Relaxed structures: amorphous Ni60Co21Ta19

A learned potential made each cell by melting and quenching, and DFT then relaxed it at 0 K.

A cell of the glass, with its volume free (21 Co, 60 Ni and 19 Ta atoms), relaxed in r2SCAN:
100
Lattice="10.6274 0 0 0 10.6274 0 0 0 10.6274" pbc="T T T"
Ta 10.327 6.349 0.039
Ta 7.715 0.17 0.289
Ni 0.992 3.948 0.295
Co 9.687 2.191 0.363
Ni 3.316 1.979 0.518
Ni 4.187 4.42 0.545
Ta 2.431 6.207 0.584
Ni 1.304 8.828 0.59
Ni 9.102 4.378 0.898
Ta 5.525 6.692 0.99
Ni 6.668 4.525 1.117
Co 3.341 10.221 1.245
Ta 1.122 1.044 1.326
Co 7.705 8.279 1.44
Ni 5.535 9.195 1.429
Ni 7.122 2.27 1.478
Co 5.225 0.886 1.84
Co 9.727 10.014 1.861
Ni 10.092 7.821 2.042
Ni 0.355 5.387 2.232
Ni 3.692 8.025 2.325
Ni 2.285 3.698 2.385
Co 8.952 1.433 2.479
Co 10.61 3.056 2.531
Ta 8.278 6.151 2.459
Ta 4.901 3.214 2.628
Ni 3.713 5.538 2.62
Co 7.223 10.185 2.726
Ni 1.583 7.355 2.789
Ni 1.747 9.715 2.921
Ni 2.876 1.407 3.019
Co 7.98 3.733 3.139
Co 6.054 5.361 3.482
Co 6.151 7.936 3.544
Ni 0.341 0.862 3.706
Ni 6.806 1.622 3.819
Ta 4.348 10.026 3.776
Co 8.395 8.404 4.004
Ni 10.244 6.774 4.164
Ni 8.826 0.073 4.377
Ni 10.125 4.446 4.355
Ta 1.831 5.646 4.437
Co 4.281 6.813 4.355
Ni 9.228 2.34 4.631
Ni 4.539 1.774 4.718
Ni 4.023 4.291 4.837
Ni 2.638 8.343 4.794
Ta 0.249 9.147 4.879
Ta 1.365 2.741 4.986
Ni 8.155 5.645 4.964
Ni 2.205 0.295 5.12
Ni 6.513 10.242 5.142
Ta 6.637 3.569 5.345
Ni 5.838 5.929 5.828
Co 7.097 7.851 5.903
Ni 4.855 8.562 5.882
Ni 10.418 0.827 6.191
Ni 9.372 7.384 6.19
Ni 8.687 9.597 6.37
Ni 7.937 1.266 6.482
Ni 10.567 5.193 6.528
Ni 1.132 7.16 6.51
Co 4.006 0.068 6.584
Ni 3.302 2.498 6.618
Ni 9.054 3.479 6.634
Ni 2.356 4.648 6.631
Ni 5.651 1.658 6.732
Ta 3.549 6.748 6.894
Ni 2.21 9.231 6.96
Ni 4.786 4.364 7.3
Ni 1.737 0.931 7.495
Ni 0.788 3.14 7.502
Ta 7.924 5.565 7.54
Ta 6.299 9.749 7.603
Co 6.911 3.299 7.836
Ta 10.619 9.174 7.98
Ni 5.887 6.993 8.081
Ni 8.115 7.964 8.208
Ni 10.138 6.728 8.332
Ni 4.178 8.786 8.331
Ta 9.474 1.789 8.479
Ni 4.166 1.404 8.616
Co 1.417 5.376 8.74
Ni 8.468 10.247 8.672
Ni 6.734 1.245 8.85
Ni 9.777 4.306 9.014
Ni 1.921 7.702 8.961
Ta 3.106 3.598 9.081
Ni 3.979 6.096 9.274
Co 6.001 4.828 9.397
Ta 2.469 10.345 9.49
Ni 1.176 1.964 9.591
Co 6.498 8.522 9.945
Ni 7.798 3.188 9.975
Co 7.785 6.266 10.149
Ni 10.437 10.58 10.114
Co 5.111 10.602 10.193
Ni 9.223 8.556 10.293
Ni 5.518 2.553 10.371
Ni 3.798 8.293 10.554

A cell of the glass, with its volume free (21 Co, 60 Ni and 19 Ta atoms), relaxed in r2SCAN:
100
Lattice="10.6258 0 0 0 10.6258 0 0 0 10.6258" pbc="T T T"
Ni 4.49 2.43 0.137
Ni 4.644 6.685 0.086
Ni 9.596 3.484 0.218
Ni 3.995 0.145 0.434
Co 0.364 1.224 0.362
Ta 5.769 8.972 0.415
Ni 3.303 8.414 0.704
Co 8.104 9.994 0.759
Ta 0.886 7.651 0.906
Ni 6.932 6.64 0.991
Ni 2.341 2.058 1.108
Ni 9.454 5.835 1.114
Ni 1.033 4.892 1.154
Co 10.322 9.901 1.313
Ni 7.717 4.308 1.485
Ta 8.588 1.734 1.638
Ni 6.154 2.659 1.588
Ni 2.099 10.141 1.67
Ni 2.883 6.244 1.753
Ni 8.977 8.024 1.97
Co 0.335 2.925 2.248
Ni 6.462 0.388 2.32
Ni 3.274 3.936 2.344
Ni 5.528 4.889 2.446
Ni 4.955 7.279 2.375
Ni 4.371 9.631 2.619
Ta 4.164 1.487 2.695
Co 6.845 8.706 2.748
Ni 10.614 6.491 2.994
Ta 0.838 0.754 3.236
Ni 8.685 10.187 3.154
Ni 9.31 4.196 3.313
Ta 7.733 6.098 3.331
Ni 2.688 8.216 3.255
Co 0.364 8.863 3.285
Ni 1.441 4.854 3.537
Ta 6.941 3.002 3.855
Ni 9.224 1.808 4.059
Ni 2.276 2.621 4.078
Ta 3.769 5.912 4.227
Ni 4.452 3.42 4.419
Ni 9.2 7.864 4.361
Co 5.74 10.189 4.405
Ni 5.832 7.541 4.541
Ni 3.188 0.398 4.718
Ni 0.186 3.239 4.917
Ni 6.122 5.112 5.016
Ni 1.595 7.073 5.029
Ta 10.223 5.608 5.328
Co 1.495 9.437 5.303
Ni 7.37 0.905 5.449
Ta 9.697 10.236 5.356
Ni 7.495 9.042 5.477
Ni 2.12 4.565 5.746
Ta 3.941 8.768 5.67
Ni 1.087 1.187 5.848
Co 8.369 3.946 5.825
Ni 7.803 6.546 5.835
Co 5.998 2.87 6.159
Ni 5.062 0.605 6.365
Ni 9.351 1.951 6.513
Ni 10.193 7.89 6.511
Ta 3.267 2.356 6.605
Ni 4.417 4.572 6.565
Ni 3.305 6.544 6.775
Co 5.636 7.012 6.843
Ni 0.328 3.766 7.258
Ni 1.067 6.134 7.346
Ni 2.821 10.578 7.286
Co 2.025 8.282 7.374
Co 6.05 9.29 7.356
Ni 0.45 9.925 7.441
Ni 8.705 10.43 7.537
Ta 6.75 4.738 7.724
Ni 9.185 5.829 7.677
Co 8.086 8.052 7.666
Ta 6.939 1.527 7.933
Co 2.496 4.301 8.161
Ta 0.315 1.499 8.343
Ni 8.931 3.427 8.444
Ni 4.872 3.122 8.54
Ni 4.498 5.678 8.633
Ni 4.198 8.346 8.623
Ni 4.799 0.232 8.796
Co 0.261 7.861 8.889
Co 6.431 7.147 9.117
Ni 2.804 1.643 9.178
Co 7.294 9.763 9.238
Ta 0.11 5.395 9.497
Ni 2.409 6.87 9.539
Ta 2.007 9.81 9.643
Ni 9.965 9.925 9.6
Ni 8.748 1.266 9.754
Co 1.124 3.236 9.846
Ni 8.095 5.287 9.839
Co 7.166 3.051 9.98
Ta 8.739 7.725 10.128
Ta 3.191 4.44 10.527
Ni 6.365 0.899 10.553
Co 5.784 4.685 10.564

A cell of the glass, with its volume free (21 Co, 60 Ni and 19 Ta atoms), relaxed in r2SCAN:
100
Lattice="10.6214 0 0 0 10.6214 0 0 0 10.6214" pbc="T T T"
Co 0.964 4.892 0.029
Ta 0.985 7.628 0.138
Ni 0.846 2.6 0.21
Co 2.964 3.855 0.22
Co 9.668 6.057 0.325
Ta 8.12 7.97 0.308
Ni 7.227 5.434 0.409
Ni 10.38 9.906 0.437
Ni 9.284 1.591 0.481
Ni 7.428 3.088 0.49
Co 1.887 0.509 0.875
Ni 5.705 7.225 0.931
Ni 2.948 6.204 1.083
Ni 2.95 8.912 1.176
Ni 9.686 3.822 1.448
Co 7.982 10.447 1.423
Ni 3.567 1.885 1.641
Ta 5.043 4.608 1.728
Ta 5.424 9.638 1.694
Ni 9.966 8.114 2.036
Ta 6.056 1.86 2.17
Ni 0.513 5.844 2.178
Ni 0.228 1.451 2.281
Ni 8.617 6.167 2.418
Ta 1.625 3.657 2.54
Ni 1.032 9.731 2.474
Co 7.494 4.115 2.715
Ni 4.295 7.49 2.796
Ni 7.601 8.405 2.82
Ni 8.575 1.978 2.942
Ni 1.836 7.519 3.008
Ni 6.395 6.328 3.083
Ni 3.415 5.418 3.387
Co 3.149 9.456 3.468
Ta 9.524 10.118 3.622
Ni 7.034 10.619 3.625
Ni 3.773 3.024 3.7
Ni 9.831 4.566 3.729
Ni 4.55 0.674 3.843
Ta 2.052 1.045 4.092
Ni 5.741 4.247 4.239
Ta 10.08 7.103 4.31
Ni 10.546 2.481 4.48
Ni 1.362 5.405 4.539
Ta 5.427 8.904 4.525
Ni 6.378 1.986 4.658
Co 1.153 9.146 4.812
Ni 7.886 5.581 4.889
Co 8.257 3.35 5.032
Ni 5.358 6.452 5.188
Co 7.623 7.85 5.222
Ni 8.671 1.107 5.289
Ta 2.981 7.248 5.327
Co 3.699 4.686 5.587
Ni 1.909 3.132 5.781
Ni 0.338 0.662 5.891
Co 4.334 2.441 5.945
Co 3.19 9.725 5.893
Ni 9.661 9.099 6.006
Ni 7.238 10.047 5.962
Co 5.092 0.325 6.276
Ta 10.428 4.624 6.284
Ni 0.71 7.386 6.5
Ni 5.806 4.341 6.616
Ni 9.151 6.705 6.751
Ta 6.948 2.159 6.995
Ni 2.033 5.454 7.017
Co 6.814 6.395 7.017
Co 5.319 8.458 7.038
Ni 9.738 2.425 7.1
Ta 2.502 1.192 7.236
Ni 8.166 4.432 7.245
Ni 1.071 9.684 7.337
Co 8.974 0.155 7.501
Ni 4.418 6.215 7.531
Ni 2.641 7.951 7.778
Ta 7.824 8.506 7.928
Ta 3.79 3.828 8.187
Co 4.015 9.971 8.223
Ni 6.522 10.586 8.183
Ni 1.181 3.41 8.345
Ni 4.855 1.601 8.435
Ni 0.219 6.093 8.606
Co 10.204 8.556 8.786
Ni 8.108 1.91 9.036
Ni 6.554 4.116 8.999
Ni 8.426 6.143 8.953
Ta 0.115 0.906 9.087
Ni 6.24 6.899 9.208
Ni 2.528 5.89 9.252
Ta 9.502 3.887 9.459
Ni 2.703 1.788 9.611
Ni 1.975 9.739 9.581
Co 8.447 10.242 9.728
Ta 3.977 7.854 9.819
Ni 4.728 5.332 10.041
Ni 6.093 9.16 9.956
Ni 4.159 0.092 10.465
Co 6.484 0.888 10.482
Ni 5.034 2.782 10.49

A cell of the glass, with its volume free (21 Co, 60 Ni and 19 Ta atoms), relaxed in r2SCAN:
100
Lattice="10.6228 0 0 0 10.6228 0 0 0 10.6228" pbc="T T T"
Co 6.199 0.631 0.015
Ni 1.821 6.121 0.117
Ni 7.773 9.503 0.2
Ni 3.44 0.326 0.313
Ni 4.676 2.492 0.363
Ni 6.745 7.28 0.38
Ni 2.147 8.717 0.529
Co 10.283 9.812 0.706
Ta 5.874 4.717 0.826
Ni 4.192 6.849 0.948
Ni 0.148 7.477 1.057
Ni 3.173 4.545 1.243
Ni 10.378 1.838 1.31
Ni 2.332 2.341 1.36
Ni 8.517 3.705 1.445
Ni 8.714 6.073 1.401
Ni 8.393 0.499 1.843
Ni 6.73 2.178 1.923
Ta 0.303 4.355 1.88
Ta 1.657 0.137 2.122
Co 4.973 0.707 2.132
Ni 3.685 9.299 2.197
Ni 6.265 9.26 2.164
Ta 8.721 8.46 2.291
Ta 2.331 6.709 2.548
Ni 4.577 3.121 2.57
Ni 6.646 6.615 2.59
Co 4.529 5.433 2.991
Ni 0.742 8.714 3.085
Ni 6.617 4.134 3.248
Co 10.514 6.504 3.15
Ni 4.717 7.693 3.405
Ni 0.871 2.183 3.479
Ni 2.501 4.091 3.51
Co 10.025 0.023 3.619
Co 3.296 1.589 3.58
Ta 8.872 2.447 3.622
Ta 8.513 5.525 3.92
Ni 7.527 0.041 4.03
Ni 4.875 10.136 4.243
Ni 6.062 1.93 4.28
Co 0.322 4.382 4.34
Co 2.842 8.7 4.511
Ta 6.841 8.356 4.554
Ni 9.302 8.058 4.726
Co 2.043 0.273 4.89
Ni 5.915 5.961 4.889
Co 3.429 6.273 4.911
Ta 4.545 3.822 5.043
Co 1.277 7.032 4.968
Ni 0.558 9.251 5.424
Ni 2.046 2.713 5.51
Co 7.344 3.999 5.52
Ni 10.615 1.305 5.605
Ni 4.129 1.327 5.753
Co 4.732 7.971 5.792
Ni 8.066 1.777 5.935
Co 10.158 6.04 5.865
Co 1.91 4.944 6.089
Ni 7.86 6.433 6.183
Ta 8.962 10.188 6.276
Ni 6.196 10.545 6.273
Ta 9.904 3.644 6.429
Ni 3.56 9.823 6.556
Ni 5.938 2.432 6.734
Ni 7.345 8.556 6.877
Ni 1.974 8.044 7.102
Co 2.221 1.106 7.269
Ni 3.677 3.278 7.308
Ni 3.714 6.099 7.282
Ni 9.892 7.92 7.315
Ta 6.04 5.077 7.43
Ni 0.656 10.067 7.574
Ni 9.9 1.481 7.888
Ni 1.278 3.22 7.931
Ni 7.839 3.384 7.9
Ni 9.063 5.599 8.006
Ni 4.82 8.364 8.01
Ta 0.929 5.916 8.168
Ta 4.782 0.7 8.299
Ni 7.42 1.118 8.321
Ni 7.069 7.133 8.53
Ni 6.669 9.612 8.771
Ni 9.225 9.831 8.821
Co 5.521 3.164 8.949
Ni 2.825 9.779 8.877
Co 3.022 7.381 9.227
Ni 0.727 8.369 9.31
Ni 3.015 2.094 9.402
Ta 3.426 4.618 9.401
Ni 5.159 6.334 9.431
Ta 9.658 3.324 9.595
Ta 0.936 0.819 9.777
Ni 7.67 5.137 9.864
Ta 9.01 7.569 9.853
Co 8.927 0.978 10.234
Ni 7.267 2.729 10.308
Co 1.311 3.624 10.323
Ni 10.238 5.526 10.268
Ta 4.906 8.964 10.486
